Relaxed crystal structures

RuIr (R-3m), relaxed in r2SCAN:
{"group": "R-3m", "cell": {"a": 2.711, "c": 26.144}, "sites": [["Ru", "6c", 0, 0, 0.1267], ["Ir", "6c", 0, 0, 0.2895]]}

RuSi (Cmcm), relaxed in r2SCAN:
{"group": "Cmcm", "cell": {"a": 3.079, "b": 8.548, "c": 3.977}, "sites": [["Ru", "4c", 0, 0.3713, 0.25], ["Si", "4c", 0, 0.0918, 0.25]]}

RuSi (I4/mmm), relaxed in r2SCAN:
{"group": "I4/mmm", "cell": {"a": 2.872, "c": 25.731}, "sites": [["Ru", "4e", 0, 0, 0.2873], ["Ru", "4e", 0, 0, 0.4011], ["Si", "4e", 0, 0, 0.0454], ["Si", "4e", 0, 0, 0.1599]]}

RuSi (Pnma), relaxed in r2SCAN:
{"group": "Pnma", "cell": {"a": 5.733, "b": 2.963, "c": 6.323}, "sites": [["Ru", "4c", 0.0114, 0.25, 0.1962], ["Si", "4c", 0.1822, 0.25, 0.5533]]}
